Relaxed crystal structures

Sc16Ge11Te (P-4), relaxed in r2SCAN:
{"group": "P-4", "cell": {"a": 8.307, "c": 8.265}, "sites": [["Te", "1a", 0, 0, 0], ["Ge", "1d", 0.5, 0.5, 0.5], ["Ge", "2g", 0, 0.5, 0.7482], ["Ge", "4h", 0.372, 0.7502, 0.8753], ["Ge", "4h", 0.8733, 0.2491, 0.371], ["Sc", "4h", 0.0704, 0.8141, 0.6851], ["Sc", "4h", 0.5682, 0.3184, 0.1939], ["Sc", "4h", 0.3327, 0.0739, 0.9429], ["Sc", "4h", 0.8187, 0.5667, 0.4423]]}

Sc16CdGe11 (P-4), relaxed in r2SCAN:
{"group": "P-4", "cell": {"a": 8.296, "c": 8.282}, "sites": [["Cd", "1a", 0, 0, 0], ["Ge", "1d", 0.5, 0.5, 0.5], ["Ge", "2g", 0, 0.5, 0.7455], ["Ge", "4h", 0.369, 0.7514, 0.8758], ["Ge", "4h", 0.8748, 0.2491, 0.3695], ["Sc", "4h", 0.0711, 0.8153, 0.6837], ["Sc", "4h", 0.5679, 0.3166, 0.1939], ["Sc", "4h", 0.3305, 0.0731, 0.9464], ["Sc", "4h", 0.8176, 0.5648, 0.4416]]}

Sc16Ge11Bi (P-4), relaxed in r2SCAN:
{"group": "P-4", "cell": {"a": 8.327, "c": 8.281}, "sites": [["Bi", "1a", 0, 0, 0], ["Ge", "1d", 0.5, 0.5, 0.5], ["Ge", "2g", 0, 0.5, 0.7481], ["Ge", "4h", 0.3729, 0.7503, 0.8751], ["Ge", "4h", 0.873, 0.25, 0.3712], ["Sc", "4h", 0.0697, 0.8138, 0.6839], ["Sc", "4h", 0.5668, 0.3181, 0.1937], ["Sc", "4h", 0.3333, 0.0747, 0.9428], ["Sc", "4h", 0.8181, 0.5666, 0.4423]]}

Sc16AuGe11 (P-4), relaxed in r2SCAN:
{"group": "P-4", "cell": {"a": 8.262, "c": 8.281}, "sites": [["Au", "1a", 0, 0, 0], ["Ge", "1d", 0.5, 0.5, 0.5], ["Ge", "2g", 0, 0.5, 0.7473], ["Ge", "4h", 0.3719, 0.7507, 0.875], ["Ge", "4h", 0.8754, 0.2501, 0.3729], ["Sc", "4h", 0.0696, 0.8179, 0.6878], ["Sc", "4h", 0.5687, 0.3169, 0.1931], ["Sc", "4h", 0.3227, 0.0698, 0.9457], ["Sc", "4h", 0.8178, 0.5663, 0.4428]]}

Sc16Ge11Se (P-4), relaxed in r2SCAN:
{"group": "P-4", "cell": {"a": 8.243, "c": 8.261}, "sites": [["Se", "1a", 0, 0, 0], ["Ge", "1d", 0.5, 0.5, 0.5], ["Ge", "2g", 0, 0.5, 0.7497], ["Ge", "4h", 0.3733, 0.7507, 0.8753], ["Ge", "4h", 0.8754, 0.2488, 0.3718], ["Sc", "4h", 0.0702, 0.8161, 0.6883], ["Sc", "4h", 0.5699, 0.3188, 0.1935], ["Sc", "4h", 0.3216, 0.0696, 0.9445], ["Sc", "4h", 0.8186, 0.5674, 0.4434]]}

Sc16Ge11I (P-4), relaxed in r2SCAN:
{"group": "P-4", "cell": {"a": 8.316, "c": 8.274}, "sites": [["I", "1a", 0, 0, 0], ["Ge", "1d", 0.5, 0.5, 0.5], ["Ge", "2g", 0, 0.5, 0.746], ["Ge", "4h", 0.3691, 0.7502, 0.8757], ["Ge", "4h", 0.8739, 0.2482, 0.3679], ["Sc", "4h", 0.0717, 0.8121, 0.681], ["Sc", "4h", 0.5698, 0.3181, 0.1943], ["Sc", "4h", 0.3377, 0.0752, 0.9449], ["Sc", "4h", 0.8186, 0.5653, 0.4414]]}
